Relaxed structures from a DFT study of a free-standing 1.41 nm thick (10-10) film of Ru (P63/mmc); 12 atomic layers, both faces Ru-terminated and cut 0.78 Å above the next layer

They can include metastable forms, forms that only their symmetry keeps from distorting, and reference structures, such as a clean host or a free molecule. Many lattices were held, and may come from another functional.

A film (12 Ru atoms), relaxed in PBEsol:
12
Lattice="2.7087 0 0 0 4.2646 0 0 0 27.5" pbc="T T F"
Ru 0 1.066 7.678
Ru 1.354 3.198 8.329
Ru 1.354 1.066 9.876
Ru 0 3.198 10.64
Ru 0 1.066 12.209
Ru 1.354 3.198 12.969
Ru 1.354 1.066 14.531
Ru 0 3.198 15.291
Ru 0 1.066 16.86
Ru 1.354 3.198 17.624
Ru 1.354 1.066 19.171
Ru 0 3.198 19.822

A film (12 Ru atoms), relaxed in r2SCAN:
12
Lattice="2.7087 0 0 0 4.2646 0 0 0 27.5" pbc="T T F"
Ru 0 1.066 7.597
Ru 1.354 3.198 8.282
Ru 1.354 1.066 9.83
Ru 0 3.198 10.612
Ru 0 1.066 12.19
Ru 1.354 3.198 12.967
Ru 1.354 1.066 14.533
Ru 0 3.198 15.31
Ru 0 1.066 16.888
Ru 1.354 3.198 17.67
Ru 1.354 1.066 19.218
Ru 0 3.198 19.903

A film (12 Ru atoms, net moment 1.4 μB), relaxed in r2SCAN:
12
Lattice="2.7087 0 0 0 4.2646 0 0 0 27.5" pbc="T T F"
Ru 0 1.066 7.598
Ru 1.354 3.198 8.284
Ru 1.354 1.066 9.83
Ru 0 3.198 10.608
Ru 0 1.066 12.191
Ru 1.354 3.198 12.968
Ru 1.354 1.066 14.532
Ru 0 3.198 15.309
Ru 0 1.066 16.892
Ru 1.354 3.198 17.67
Ru 1.354 1.066 19.216
Ru 0 3.198 19.902
